Relaxed structures from a DFT study of SiI3 adsorbed on Si/Ti-terminated Ti5Si3(0001)

They can include metastable forms and reference structures, such as a clean host or a free molecule. Learned potentials proposed many of the starting structures, and made any amorphous part.

A slab (I3Si37Ti54, net moment 1.2 μB), relaxed in rev-vdW-DF2 with the first 48 atoms held:
94
Lattice="12.894 0 0 -6.447 11.1665 0 0 0 25" pbc="T T F"
Si 6.447 0.807 6
Si 2.525 1.458 6
Si 10.369 1.458 6
Ti 0 1.858 6
Ti 4.838 2.793 6
Ti 8.056 2.793 6
Si 0 4.529 6
Si 3.922 5.18 6
Si 8.972 5.18 6
Ti 6.447 5.58 6
Ti -1.609 6.515 6
Ti 1.609 6.515 6
Si 6.447 8.251 6
Si -2.525 8.902 6
Si 2.525 8.902 6
Ti 0 9.303 6
Ti -4.838 10.237 6
Ti 4.838 10.237 6
Ti 4.298 0 7.276
Ti 8.596 0 7.276
Ti -2.149 3.722 7.276
Ti 2.149 3.722 7.276
Ti -4.298 7.444 7.276
Ti 4.298 7.444 7.276
Ti 1.609 0.929 8.552
Ti 11.285 0.929 8.552
Ti 6.447 1.864 8.552
Si 3.922 2.264 8.552
Si 8.972 2.264 8.552
Si 0 2.915 8.552
Ti 4.838 4.651 8.552
Ti 8.056 4.651 8.552
Ti 0 5.586 8.552
Si -2.525 5.987 8.552
Si 2.525 5.987 8.552
Si 6.447 6.637 8.552
Ti -1.609 8.373 8.552
Ti 1.609 8.373 8.552
Ti 6.447 9.308 8.552
Si -3.922 9.709 8.552
Si 3.922 9.709 8.552
Si 0 10.36 8.552
Ti 4.298 0 9.829
Ti 8.596 0 9.829
Ti -2.149 3.722 9.829
Ti 2.149 3.722 9.829
Ti -4.298 7.444 9.829
Ti 4.298 7.444 9.829
Si 6.438 0.756 11.136
Si 2.555 1.47 11.141
Si 10.329 1.491 11.137
Ti -0.004 1.829 11.056
Ti 4.864 2.805 11.056
Ti 8.007 2.805 11.062
Si -0.005 4.496 11.14
Si 3.895 5.201 11.143
Si 8.997 5.172 11.099
Ti 6.456 5.562 11.093
Ti -1.599 6.532 11.095
Ti 1.586 6.533 11.054
Si 6.428 8.233 11.1
Si -2.532 8.928 11.1
Si 2.572 8.92 11.136
Ti 0.014 9.254 11.064
Ti -4.858 10.238 11.092
Ti 4.872 10.274 11.064
Ti -4.298 7.443 12.316
Ti 8.596 -0.001 12.529
Ti -2.163 3.749 12.549
Ti 2.148 3.721 12.532
Ti 4.328 7.445 12.548
Ti -2.164 11.142 12.548
Ti 1.593 0.917 13.547
Ti 11.277 0.94 13.532
Ti 6.442 1.853 13.531
Ti 4.857 4.643 13.549
Ti 8.078 4.642 13.536
Ti -0.002 5.607 13.546
Ti -1.613 8.397 13.538
Ti 1.621 8.374 13.532
Ti 6.428 9.294 13.538
Si 3.897 2.248 13.582
Si 8.988 2.247 13.586
Si -0.002 2.946 13.584
Si -2.559 6.005 13.627
Si 2.552 5.973 13.58
Si 6.48 6.658 13.624
Si -3.921 9.67 13.623
Si 3.899 9.704 13.589
Si 0.007 10.382 13.588
Si 8.594 7.445 14.917
I 12.851 0.011 15.714
I 6.46 3.68 15.714
I 0.03 7.475 15.714

A slab (I3Si37Ti54, net moment 0.6 μB), relaxed in rev-vdW-DF2 with the first 48 atoms held:
94
Lattice="12.894 0 0 -6.447 11.1665 0 0 0 25" pbc="T T F"
Si 6.447 0.807 6
Si 2.525 1.458 6
Si 10.369 1.458 6
Ti 0 1.858 6
Ti 4.838 2.793 6
Ti 8.056 2.793 6
Si 0 4.529 6
Si 3.922 5.18 6
Si 8.972 5.18 6
Ti 6.447 5.58 6
Ti -1.609 6.515 6
Ti 1.609 6.515 6
Si 6.447 8.251 6
Si -2.525 8.902 6
Si 2.525 8.902 6
Ti 0 9.303 6
Ti -4.838 10.237 6
Ti 4.838 10.237 6
Ti 4.298 0 7.276
Ti 8.596 0 7.276
Ti -2.149 3.722 7.276
Ti 2.149 3.722 7.276
Ti -4.298 7.444 7.276
Ti 4.298 7.444 7.276
Ti 1.609 0.929 8.552
Ti 11.285 0.929 8.552
Ti 6.447 1.864 8.552
Si 3.922 2.264 8.552
Si 8.972 2.264 8.552
Si 0 2.915 8.552
Ti 4.838 4.651 8.552
Ti 8.056 4.651 8.552
Ti 0 5.586 8.552
Si -2.525 5.987 8.552
Si 2.525 5.987 8.552
Si 6.447 6.637 8.552
Ti -1.609 8.373 8.552
Ti 1.609 8.373 8.552
Ti 6.447 9.308 8.552
Si -3.922 9.709 8.552
Si 3.922 9.709 8.552
Si 0 10.36 8.552
Ti 4.298 0 9.829
Ti 8.596 0 9.829
Ti -2.149 3.722 9.829
Ti 2.149 3.722 9.829
Ti -4.298 7.444 9.829
Ti 4.298 7.444 9.829
Ti 4.864 2.809 11.047
Ti 8.029 2.809 11.047
Ti 6.447 5.55 11.048
Si 6.447 0.772 11.134
Si 2.565 1.481 11.117
Si 10.329 1.481 11.118
Ti 0 1.827 11.09
Si 0 4.503 11.073
Si 3.893 5.197 11.135
Si 9.001 5.197 11.133
Ti -1.574 6.536 11.06
Ti 1.573 6.536 11.059
Si 6.447 8.206 11.116
Si -2.548 8.915 11.074
Si 2.547 8.915 11.073
Ti 0 9.261 11.06
Ti -4.865 10.254 11.09
Ti 4.865 10.253 11.09
Ti -2.116 3.735 12.53
Ti 2.117 3.735 12.53
Ti -4.272 7.466 12.53
Ti 4.272 7.467 12.531
Ti -2.155 11.132 12.531
Ti 2.155 11.131 12.531
Ti 1.608 0.929 13.48
Ti 11.287 0.928 13.48
Ti 0 5.567 13.454
Ti -1.627 8.383 13.455
Ti 1.627 8.384 13.455
Ti 6.447 9.31 13.48
Ti 6.447 1.814 13.595
Si 3.921 2.264 13.575
Si 8.974 2.263 13.574
Ti 4.794 4.676 13.597
Ti 8.099 4.675 13.592
Si -2.471 6.018 13.645
Si 2.471 6.018 13.643
Si 6.447 6.638 13.576
Si 0 10.297 13.644
Si 0 2.873 13.711
Si -3.959 9.73 13.711
Si 3.96 9.73 13.712
Si 6.449 3.722 15.356
I 6.447 1.397 16.498
I 4.435 4.886 16.498
I 8.461 4.883 16.499
